Relaxed structures from a DFT study of acetic acid adsorbed on bare Ta(110)

They can include metastable forms and reference structures, such as a clean host or a free molecule. Learned potentials proposed many of the starting structures, and made any amorphous part.

A slab (C2H4O2Ta64), relaxed in r2SCAN+rVV10 with the first 32 atoms held:
72
Lattice="11.4097 0 0 -3.8032 10.7572 0 0 0 28" pbc="T T F"
Ta 0.951 1.345 5
Ta 3.803 1.345 5
Ta 6.656 1.345 5
Ta 9.508 1.345 5
Ta 0 4.034 5
Ta 2.852 4.034 5
Ta 5.705 4.034 5
Ta 8.557 4.034 5
Ta -0.951 6.723 5
Ta 1.902 6.723 5
Ta 4.754 6.723 5
Ta 7.606 6.723 5
Ta -1.902 9.412 5
Ta 0.951 9.412 5
Ta 3.803 9.412 5
Ta 6.656 9.412 5
Ta 0 0 7.329
Ta 2.852 0 7.329
Ta 5.705 0 7.329
Ta 8.557 0 7.329
Ta -0.951 2.689 7.329
Ta 1.902 2.689 7.329
Ta 4.754 2.689 7.329
Ta 7.606 2.689 7.329
Ta -1.902 5.379 7.329
Ta 0.951 5.379 7.329
Ta 3.803 5.379 7.329
Ta 6.656 5.379 7.329
Ta -2.852 8.068 7.329
Ta 0 8.068 7.329
Ta 2.852 8.068 7.329
Ta 5.705 8.068 7.329
Ta 3.806 1.348 9.64
Ta 6.655 1.346 9.643
Ta 9.513 1.343 9.641
Ta 0.002 4.031 9.64
Ta 2.857 4.031 9.619
Ta 5.701 4.022 9.635
Ta 8.552 4.032 9.648
Ta -0.958 6.72 9.645
Ta -1.898 9.421 9.636
Ta 6.647 9.412 9.637
Ta 0.952 1.348 9.652
Ta 1.899 6.732 9.652
Ta 4.759 6.727 9.678
Ta 7.6 6.714 9.687
Ta 0.948 9.417 9.65
Ta 3.79 9.416 9.661
Ta 2.816 0.036 11.886
Ta 5.654 0.03 11.892
Ta 8.528 0.029 11.872
Ta -0.9 2.666 11.884
Ta 1.934 2.738 11.874
Ta 4.792 2.667 11.883
Ta 7.651 2.681 11.899
Ta -1.88 5.337 11.882
Ta 0.914 5.394 11.876
Ta 3.777 5.353 11.943
Ta -2.772 8.084 11.853
Ta -0.035 8.094 11.902
Ta 2.733 8.123 11.924
Ta 7.565 10.722 11.882
Ta 6.672 5.273 11.959
Ta 5.71 8.143 11.957
O 4.148 7.299 13.281
O 6.236 6.564 13.719
C 4.814 6.139 13.771
H 6.664 6.722 14.576
H 3.37 5.544 15.211
C 4.433 5.78 15.172
H 4.987 4.896 15.49
H 4.627 6.619 15.854

A slab (C2H4O2Ta64), relaxed in r2SCAN+rVV10 with the first 32 atoms held:
72
Lattice="11.4097 0 0 -3.8032 10.7572 0 0 0 28" pbc="T T F"
Ta 0.951 1.345 5
Ta 3.803 1.345 5
Ta 6.656 1.345 5
Ta 9.508 1.345 5
Ta 0 4.034 5
Ta 2.852 4.034 5
Ta 5.705 4.034 5
Ta 8.557 4.034 5
Ta -0.951 6.723 5
Ta 1.902 6.723 5
Ta 4.754 6.723 5
Ta 7.606 6.723 5
Ta -1.902 9.412 5
Ta 0.951 9.412 5
Ta 3.803 9.412 5
Ta 6.656 9.412 5
Ta 0 0 7.329
Ta 2.852 0 7.329
Ta 5.705 0 7.329
Ta 8.557 0 7.329
Ta -0.951 2.689 7.329
Ta 1.902 2.689 7.329
Ta 4.754 2.689 7.329
Ta 7.606 2.689 7.329
Ta -1.902 5.379 7.329
Ta 0.951 5.379 7.329
Ta 3.803 5.379 7.329
Ta 6.656 5.379 7.329
Ta -2.852 8.068 7.329
Ta 0 8.068 7.329
Ta 2.852 8.068 7.329
Ta 5.705 8.068 7.329
Ta 0.939 1.336 9.624
Ta 9.507 1.344 9.641
Ta -0.952 6.725 9.639
Ta 4.758 6.725 9.633
Ta 7.605 6.724 9.642
Ta -1.904 9.414 9.639
Ta 0.952 9.411 9.65
Ta 3.806 9.411 9.639
Ta 6.657 9.416 9.65
Ta 6.662 1.34 9.657
Ta 3.812 1.351 9.653
Ta 0.007 4.034 9.666
Ta 2.848 4.043 9.659
Ta 5.7 4.02 9.662
Ta 8.565 4.033 9.65
Ta 1.899 6.718 9.652
Ta 0.029 0.036 11.892
Ta 4.817 2.603 11.949
Ta 7.646 2.658 11.897
Ta 10.443 2.7 11.88
Ta -1.909 5.416 11.879
Ta 3.84 5.38 11.92
Ta 6.668 5.365 11.859
Ta -0.025 8.06 11.887
Ta 2.844 8.069 11.866
Ta 5.691 8.051 11.886
Ta 8.525 8.094 11.879
Ta -0.917 10.731 11.871
Ta 1.945 10.74 11.907
Ta 4.779 10.725 11.886
Ta 1.861 2.601 11.977
Ta 0.906 5.444 12.013
O 3.512 3.746 13.255
C 2.229 3.592 13.931
O 1.667 4.912 14.046
H 2.188 5.501 14.622
H 2.918 2.013 15.184
C 2.402 2.967 15.278
H 1.424 2.792 15.724
H 2.991 3.623 15.936

A slab (C2H4O2Ta64), relaxed in r2SCAN+rVV10 with the first 32 atoms held:
72
Lattice="11.4097 0 0 -3.8032 10.7572 0 0 0 28" pbc="T T F"
Ta 0.951 1.345 5
Ta 3.803 1.345 5
Ta 6.656 1.345 5
Ta 9.508 1.345 5
Ta 0 4.034 5
Ta 2.852 4.034 5
Ta 5.705 4.034 5
Ta 8.557 4.034 5
Ta -0.951 6.723 5
Ta 1.902 6.723 5
Ta 4.754 6.723 5
Ta 7.606 6.723 5
Ta -1.902 9.412 5
Ta 0.951 9.412 5
Ta 3.803 9.412 5
Ta 6.656 9.412 5
Ta 0 0 7.329
Ta 2.852 0 7.329
Ta 5.705 0 7.329
Ta 8.557 0 7.329
Ta -0.951 2.689 7.329
Ta 1.902 2.689 7.329
Ta 4.754 2.689 7.329
Ta 7.606 2.689 7.329
Ta -1.902 5.379 7.329
Ta 0.951 5.379 7.329
Ta 3.803 5.379 7.329
Ta 6.656 5.379 7.329
Ta -2.852 8.068 7.329
Ta 0 8.068 7.329
Ta 2.852 8.068 7.329
Ta 5.705 8.068 7.329
Ta 0.951 1.341 9.632
Ta 0.005 4.023 9.632
Ta 2.846 4.033 9.627
Ta -0.946 6.731 9.642
Ta 4.76 6.728 9.646
Ta 7.627 6.712 9.631
Ta -1.915 9.418 9.641
Ta 3.807 9.415 9.631
Ta 6.666 1.341 9.652
Ta 9.516 1.321 9.652
Ta 3.812 1.376 9.679
Ta 5.714 4.029 9.651
Ta 8.583 4.016 9.655
Ta 1.893 6.731 9.677
Ta 0.942 9.431 9.65
Ta 6.645 9.382 9.665
Ta 1.904 2.715 11.842
Ta 2.827 0.022 11.879
Ta 5.677 0.042 11.901
Ta 7.705 2.583 11.885
Ta -0.911 2.667 11.884
Ta 6.819 5.258 11.892
Ta -1.802 5.365 11.912
Ta 0.901 5.377 11.95
Ta 3.723 5.426 11.91
Ta 8.543 8.046 11.872
Ta -0.092 8.141 11.87
Ta 2.806 8.192 11.922
Ta 4.764 10.672 11.895
Ta 7.604 10.747 11.871
Ta 4.811 2.834 11.98
Ta 5.686 7.926 11.964
O 5.289 6.037 13.232
O 2.263 6.539 13.262
C 5.272 4.574 13.388
H 2.271 6.537 14.226
C 5.299 4.198 14.842
H 5.237 3.111 14.949
H 6.227 4.528 15.319
H 4.45 4.633 15.379

A slab (Ta64), relaxed in r2SCAN+rVV10 with the first 32 atoms held:
64
Lattice="11.4097 0 0 -3.8032 10.7572 0 0 0 24" pbc="T T F"
Ta 0.951 1.345 5
Ta 3.803 1.345 5
Ta 6.656 1.345 5
Ta 9.508 1.345 5
Ta 0 4.034 5
Ta 2.852 4.034 5
Ta 5.705 4.034 5
Ta 8.557 4.034 5
Ta -0.951 6.723 5
Ta 1.902 6.723 5
Ta 4.754 6.723 5
Ta 7.606 6.723 5
Ta -1.902 9.412 5
Ta 0.951 9.412 5
Ta 3.803 9.412 5
Ta 6.656 9.412 5
Ta 0 0 7.329
Ta 2.852 0 7.329
Ta 5.705 0 7.329
Ta 8.557 0 7.329
Ta -0.951 2.689 7.329
Ta 1.902 2.689 7.329
Ta 4.754 2.689 7.329
Ta 7.606 2.689 7.329
Ta -1.902 5.379 7.329
Ta 0.951 5.379 7.329
Ta 3.803 5.379 7.329
Ta 6.656 5.379 7.329
Ta -2.852 8.068 7.329
Ta 0 8.068 7.329
Ta 2.852 8.068 7.329
Ta 5.705 8.068 7.329
Ta 0.951 1.344 9.65
Ta 3.803 1.345 9.649
Ta 6.656 1.345 9.65
Ta 9.508 1.345 9.65
Ta 0 4.034 9.649
Ta 2.853 4.034 9.65
Ta 5.704 4.033 9.65
Ta 8.557 4.034 9.65
Ta -0.951 6.723 9.65
Ta 1.902 6.723 9.65
Ta 4.755 6.723 9.65
Ta -1.901 9.413 9.65
Ta 3.803 9.412 9.65
Ta 6.656 9.412 9.65
Ta 7.606 6.723 9.65
Ta 0.951 9.412 9.65
Ta 2.855 0 11.885
Ta 5.707 -0.001 11.885
Ta 8.558 -0.001 11.885
Ta -0.949 2.689 11.885
Ta 1.901 2.688 11.885
Ta 4.754 2.688 11.885
Ta 7.608 2.689 11.885
Ta -1.902 5.378 11.885
Ta 0.952 5.377 11.885
Ta 3.805 5.379 11.885
Ta 6.656 5.376 11.885
Ta -2.85 8.068 11.885
Ta 0 8.066 11.885
Ta 2.853 8.066 11.885
Ta 5.706 8.068 11.886
Ta 7.606 10.755 11.885

A slab (C2H4O2Ta64), relaxed in rev-vdW-DF2 with the first 32 atoms held:
72
Lattice="11.4314 0 0 -3.8105 10.7776 0 0 0 28.0532" pbc="T T F"
Ta 0.953 1.348 5.01
Ta 3.81 1.348 5.01
Ta 6.669 1.348 5.01
Ta 9.526 1.348 5.01
Ta 0 4.042 5.01
Ta 2.857 4.042 5.01
Ta 5.716 4.042 5.01
Ta 8.573 4.042 5.01
Ta -0.953 6.736 5.01
Ta 1.906 6.736 5.01
Ta 4.763 6.736 5.01
Ta 7.621 6.736 5.01
Ta -1.906 9.43 5.01
Ta 0.953 9.43 5.01
Ta 3.81 9.43 5.01
Ta 6.669 9.43 5.01
Ta 0 0 7.343
Ta 2.857 0 7.343
Ta 5.716 0 7.343
Ta 8.573 0 7.343
Ta -0.953 2.694 7.343
Ta 1.906 2.694 7.343
Ta 4.763 2.694 7.343
Ta 7.621 2.694 7.343
Ta -1.906 5.389 7.343
Ta 0.953 5.389 7.343
Ta 3.81 5.389 7.343
Ta 6.669 5.389 7.343
Ta -2.857 8.083 7.343
Ta 0 8.083 7.343
Ta 2.857 8.083 7.343
Ta 5.716 8.083 7.343
Ta 2.862 4.036 9.637
Ta 3.813 1.349 9.658
Ta 6.668 1.348 9.661
Ta 9.532 1.345 9.659
Ta 0.954 1.351 9.667
Ta 0.003 4.039 9.658
Ta 5.714 4.032 9.658
Ta 8.569 4.041 9.665
Ta -0.958 6.733 9.661
Ta 1.905 6.744 9.675
Ta 4.769 6.74 9.704
Ta 7.613 6.729 9.699
Ta -1.903 9.437 9.654
Ta 0.949 9.434 9.67
Ta 3.799 9.431 9.683
Ta 6.661 9.43 9.656
Ta 2.824 0.032 11.903
Ta 5.671 0.031 11.908
Ta 8.554 0.024 11.89
Ta -0.908 2.675 11.9
Ta 1.936 2.74 11.895
Ta 4.796 2.678 11.901
Ta 7.662 2.687 11.91
Ta -1.89 5.358 11.9
Ta 0.922 5.401 11.896
Ta -2.791 8.098 11.874
Ta -0.035 8.107 11.918
Ta 2.736 8.138 11.945
Ta 7.59 10.746 11.9
Ta 3.781 5.349 11.971
Ta 6.703 5.293 11.975
Ta 5.725 8.148 11.982
O 4.156 7.368 13.333
C 4.748 6.165 13.838
O 6.195 6.501 13.789
H 6.624 6.709 14.648
C 4.333 5.84 15.242
H 3.246 5.69 15.28
H 4.817 4.91 15.571
H 4.594 6.668 15.93

A slab (C2H4O2Ta64), relaxed in vdW-DF2 with the first 32 atoms held:
72
Lattice="11.7143 0 0 -3.9048 11.0444 0 0 0 28.7476" pbc="T T F"
Ta 0.976 1.381 5.134
Ta 3.905 1.381 5.134
Ta 6.834 1.381 5.134
Ta 9.762 1.381 5.134
Ta 0 4.142 5.134
Ta 2.928 4.142 5.134
Ta 5.857 4.142 5.134
Ta 8.786 4.142 5.134
Ta -0.976 6.902 5.134
Ta 1.953 6.902 5.134
Ta 4.881 6.902 5.134
Ta 7.809 6.902 5.134
Ta -1.953 9.663 5.134
Ta 0.976 9.663 5.134
Ta 3.905 9.663 5.134
Ta 6.834 9.663 5.134
Ta 0 0 7.525
Ta 2.928 0 7.525
Ta 5.857 0 7.525
Ta 8.786 0 7.525
Ta -0.976 2.761 7.525
Ta 1.953 2.761 7.525
Ta 4.881 2.761 7.525
Ta 7.809 2.761 7.525
Ta -1.953 5.523 7.525
Ta 0.976 5.523 7.525
Ta 3.905 5.523 7.525
Ta 6.834 5.523 7.525
Ta -2.928 8.283 7.525
Ta 0 8.283 7.525
Ta 2.928 8.283 7.525
Ta 5.857 8.283 7.525
Ta 0.984 1.379 9.894
Ta 3.91 1.374 9.9
Ta 6.828 1.383 9.906
Ta 9.759 1.393 9.889
Ta 0 4.146 9.893
Ta 2.922 4.122 9.852
Ta 5.852 4.14 9.892
Ta 8.78 4.148 9.895
Ta -0.988 6.907 9.907
Ta 1.945 6.907 9.924
Ta -1.952 9.667 9.89
Ta 0.97 9.659 9.919
Ta 3.89 9.666 9.937
Ta 6.829 9.686 9.865
Ta 4.879 6.915 9.967
Ta 7.793 6.913 9.953
Ta 2.887 0.017 12.189
Ta 5.79 0.011 12.209
Ta 8.721 0.109 12.175
Ta 4.924 2.746 12.196
Ta -0.941 2.751 12.181
Ta 1.982 2.773 12.172
Ta 7.84 2.794 12.205
Ta 3.88 5.443 12.226
Ta -1.898 5.461 12.162
Ta 0.924 5.545 12.187
Ta -0.063 8.318 12.215
Ta 7.787 11.009 12.166
Ta 6.813 5.45 12.265
Ta -2.912 8.304 12.256
Ta 2.84 8.31 12.284
Ta 5.869 8.437 12.25
O 7.286 7.193 13.596
O 4.437 8.099 13.816
C 3.957 6.777 13.926
H 7.255 7.223 14.567
H 3.141 5.469 15.45
C 3.579 6.464 15.363
H 2.859 7.199 15.745
H 4.469 6.509 16.003

A slab (Ta64), relaxed in rev-vdW-DF2 with the first 32 atoms held:
64
Lattice="11.4314 0 0 -3.8105 10.7776 0 0 0 28.0532" pbc="T T F"
Ta 0.953 1.348 5.01
Ta 3.81 1.348 5.01
Ta 6.669 1.348 5.01
Ta 9.526 1.348 5.01
Ta 0 4.042 5.01
Ta 2.857 4.042 5.01
Ta 5.716 4.042 5.01
Ta 8.573 4.042 5.01
Ta -0.953 6.736 5.01
Ta 1.906 6.736 5.01
Ta 4.763 6.736 5.01
Ta 7.621 6.736 5.01
Ta -1.906 9.43 5.01
Ta 0.953 9.43 5.01
Ta 3.81 9.43 5.01
Ta 6.669 9.43 5.01
Ta 0 0 7.343
Ta 2.857 0 7.343
Ta 5.716 0 7.343
Ta 8.573 0 7.343
Ta -0.953 2.694 7.343
Ta 1.906 2.694 7.343
Ta 4.763 2.694 7.343
Ta 7.621 2.694 7.343
Ta -1.906 5.389 7.343
Ta 0.953 5.389 7.343
Ta 3.81 5.389 7.343
Ta 6.669 5.389 7.343
Ta -2.857 8.083 7.343
Ta 0 8.083 7.343
Ta 2.857 8.083 7.343
Ta 5.716 8.083 7.343
Ta 0.953 1.348 9.668
Ta 3.81 1.348 9.668
Ta 6.669 1.348 9.667
Ta 9.526 1.348 9.668
Ta 0 4.042 9.668
Ta 2.858 4.042 9.668
Ta 5.716 4.042 9.668
Ta 8.573 4.042 9.668
Ta -0.953 6.736 9.668
Ta 1.906 6.736 9.668
Ta 4.763 6.736 9.668
Ta 7.621 6.736 9.668
Ta -1.906 9.43 9.668
Ta 0.953 9.43 9.668
Ta 3.81 9.43 9.668
Ta 6.669 9.43 9.668
Ta 0 0 11.903
Ta 2.857 0 11.903
Ta 5.717 0 11.903
Ta 8.573 0 11.903
Ta -0.953 2.695 11.903
Ta 1.906 2.694 11.903
Ta 4.763 2.694 11.903
Ta 7.622 2.694 11.903
Ta -1.905 5.388 11.903
Ta 0.953 5.389 11.903
Ta 3.811 5.388 11.903
Ta 6.669 5.389 11.903
Ta -2.858 8.083 11.903
Ta 0.001 8.083 11.903
Ta 2.857 8.082 11.903
Ta 5.716 8.083 11.903

A slab (C2H4O2Ta64), relaxed in rev-vdW-DF2 with the first 32 atoms held:
72
Lattice="11.4314 0 0 -3.8105 10.7776 0 0 0 28.0532" pbc="T T F"
Ta 0.953 1.348 5.01
Ta 3.81 1.348 5.01
Ta 6.669 1.348 5.01
Ta 9.526 1.348 5.01
Ta 0 4.042 5.01
Ta 2.857 4.042 5.01
Ta 5.716 4.042 5.01
Ta 8.573 4.042 5.01
Ta -0.953 6.736 5.01
Ta 1.906 6.736 5.01
Ta 4.763 6.736 5.01
Ta 7.621 6.736 5.01
Ta -1.906 9.43 5.01
Ta 0.953 9.43 5.01
Ta 3.81 9.43 5.01
Ta 6.669 9.43 5.01
Ta 0 0 7.343
Ta 2.857 0 7.343
Ta 5.716 0 7.343
Ta 8.573 0 7.343
Ta -0.953 2.694 7.343
Ta 1.906 2.694 7.343
Ta 4.763 2.694 7.343
Ta 7.621 2.694 7.343
Ta -1.906 5.389 7.343
Ta 0.953 5.389 7.343
Ta 3.81 5.389 7.343
Ta 6.669 5.389 7.343
Ta -2.857 8.083 7.343
Ta 0 8.083 7.343
Ta 2.857 8.083 7.343
Ta 5.716 8.083 7.343
Ta 0.003 4.033 9.649
Ta 2.852 4.042 9.646
Ta 7.641 6.726 9.649
Ta 0.953 1.346 9.65
Ta 6.677 1.344 9.671
Ta 9.533 1.325 9.669
Ta 3.819 1.378 9.692
Ta 5.724 4.038 9.675
Ta 8.597 4.025 9.672
Ta -0.947 6.742 9.661
Ta 1.896 6.744 9.703
Ta 4.766 6.74 9.671
Ta -1.918 9.436 9.66
Ta 0.947 9.449 9.669
Ta 3.812 9.431 9.653
Ta 6.654 9.401 9.679
Ta 2.835 0.032 11.895
Ta 5.687 0.042 11.92
Ta 7.719 2.593 11.902
Ta -0.909 2.677 11.9
Ta 1.914 2.725 11.862
Ta 6.827 5.272 11.914
Ta -1.815 5.376 11.928
Ta 3.737 5.428 11.94
Ta 8.552 8.059 11.891
Ta -0.096 8.159 11.884
Ta 2.801 8.203 11.949
Ta 4.768 10.695 11.911
Ta 7.613 10.762 11.885
Ta 4.824 2.832 12
Ta 0.9 5.391 11.974
Ta 5.69 7.956 11.98
O 5.303 6.044 13.276
O 2.299 6.519 13.301
C 5.286 4.574 13.425
H 2.313 6.513 14.275
C 5.328 4.188 14.881
H 5.274 3.093 14.986
H 6.264 4.525 15.358
H 4.473 4.619 15.432

A slab (C2H4O2Ta64), relaxed in vdW-DF2 with the first 32 atoms held:
72
Lattice="11.7143 0 0 -3.9048 11.0444 0 0 0 28.7476" pbc="T T F"
Ta 0.976 1.381 5.134
Ta 3.905 1.381 5.134
Ta 6.834 1.381 5.134
Ta 9.762 1.381 5.134
Ta 0 4.142 5.134
Ta 2.928 4.142 5.134
Ta 5.857 4.142 5.134
Ta 8.786 4.142 5.134
Ta -0.976 6.902 5.134
Ta 1.953 6.902 5.134
Ta 4.881 6.902 5.134
Ta 7.809 6.902 5.134
Ta -1.953 9.663 5.134
Ta 0.976 9.663 5.134
Ta 3.905 9.663 5.134
Ta 6.834 9.663 5.134
Ta 0 0 7.525
Ta 2.928 0 7.525
Ta 5.857 0 7.525
Ta 8.786 0 7.525
Ta -0.976 2.761 7.525
Ta 1.953 2.761 7.525
Ta 4.881 2.761 7.525
Ta 7.809 2.761 7.525
Ta -1.953 5.523 7.525
Ta 0.976 5.523 7.525
Ta 3.905 5.523 7.525
Ta 6.834 5.523 7.525
Ta -2.928 8.283 7.525
Ta 0 8.283 7.525
Ta 2.928 8.283 7.525
Ta 5.857 8.283 7.525
Ta 0.977 1.379 9.889
Ta 3.913 1.41 9.929
Ta 6.842 1.376 9.905
Ta 9.77 1.358 9.909
Ta 0.003 4.133 9.889
Ta 2.922 4.14 9.88
Ta 5.867 4.141 9.92
Ta 8.809 4.126 9.915
Ta -0.969 6.908 9.898
Ta 1.945 6.91 9.946
Ta 4.883 6.907 9.907
Ta 7.829 6.891 9.889
Ta 6.821 9.637 9.916
Ta -1.964 9.668 9.898
Ta 0.97 9.683 9.907
Ta 3.906 9.664 9.888
Ta 1.964 2.795 12.149
Ta 2.905 0.036 12.183
Ta 5.827 0.046 12.207
Ta 7.916 2.643 12.186
Ta -0.925 2.745 12.187
Ta 7.011 5.389 12.213
Ta -1.855 5.512 12.218
Ta 3.828 5.549 12.221
Ta 8.761 8.255 12.18
Ta -0.105 8.368 12.168
Ta 2.878 8.416 12.243
Ta 4.888 10.946 12.198
Ta 7.803 11.029 12.176
Ta 4.947 2.904 12.291
Ta 0.924 5.52 12.267
Ta 5.835 8.169 12.254
O 5.434 6.155 13.566
O 2.365 6.687 13.625
C 5.413 4.656 13.754
H 2.392 6.676 14.596
C 5.444 4.34 15.239
H 5.402 3.259 15.398
H 6.361 4.716 15.704
H 4.586 4.789 15.755

A slab (Ta64), relaxed in vdW-DF2 with the first 32 atoms held:
64
Lattice="11.7143 0 0 -3.9048 11.0444 0 0 0 28.7476" pbc="T T F"
Ta 0.976 1.381 5.134
Ta 3.905 1.381 5.134
Ta 6.834 1.381 5.134
Ta 9.762 1.381 5.134
Ta 0 4.142 5.134
Ta 2.928 4.142 5.134
Ta 5.857 4.142 5.134
Ta 8.786 4.142 5.134
Ta -0.976 6.902 5.134
Ta 1.953 6.902 5.134
Ta 4.881 6.902 5.134
Ta 7.809 6.902 5.134
Ta -1.953 9.663 5.134
Ta 0.976 9.663 5.134
Ta 3.905 9.663 5.134
Ta 6.834 9.663 5.134
Ta 0 0 7.525
Ta 2.928 0 7.525
Ta 5.857 0 7.525
Ta 8.786 0 7.525
Ta -0.976 2.761 7.525
Ta 1.953 2.761 7.525
Ta 4.881 2.761 7.525
Ta 7.809 2.761 7.525
Ta -1.953 5.523 7.525
Ta 0.976 5.523 7.525
Ta 3.905 5.523 7.525
Ta 6.834 5.523 7.525
Ta -2.928 8.283 7.525
Ta 0 8.283 7.525
Ta 2.928 8.283 7.525
Ta 5.857 8.283 7.525
Ta 0.976 1.38 9.906
Ta 3.905 1.381 9.907
Ta 6.833 1.38 9.907
Ta 9.761 1.381 9.907
Ta 0 4.142 9.906
Ta 2.928 4.142 9.906
Ta 5.857 4.142 9.906
Ta 8.786 4.142 9.906
Ta -0.976 6.903 9.906
Ta 1.952 6.903 9.907
Ta 4.881 6.903 9.907
Ta 7.809 6.903 9.907
Ta -1.952 9.664 9.907
Ta 0.976 9.664 9.906
Ta 3.905 9.664 9.906
Ta 6.834 9.664 9.906
Ta 2.929 0.001 12.192
Ta 8.786 0 12.192
Ta -0.976 2.763 12.192
Ta 1.952 2.759 12.191
Ta 4.881 2.762 12.192
Ta 7.811 2.76 12.192
Ta -1.952 5.523 12.192
Ta 0.976 5.521 12.192
Ta 3.906 5.522 12.191
Ta 6.832 5.521 12.192
Ta -2.928 8.282 12.191
Ta 0.001 8.283 12.192
Ta 2.93 8.282 12.192
Ta 5.859 8.283 12.192
Ta -3.904 11.043 12.192
Ta 1.954 11.042 12.192
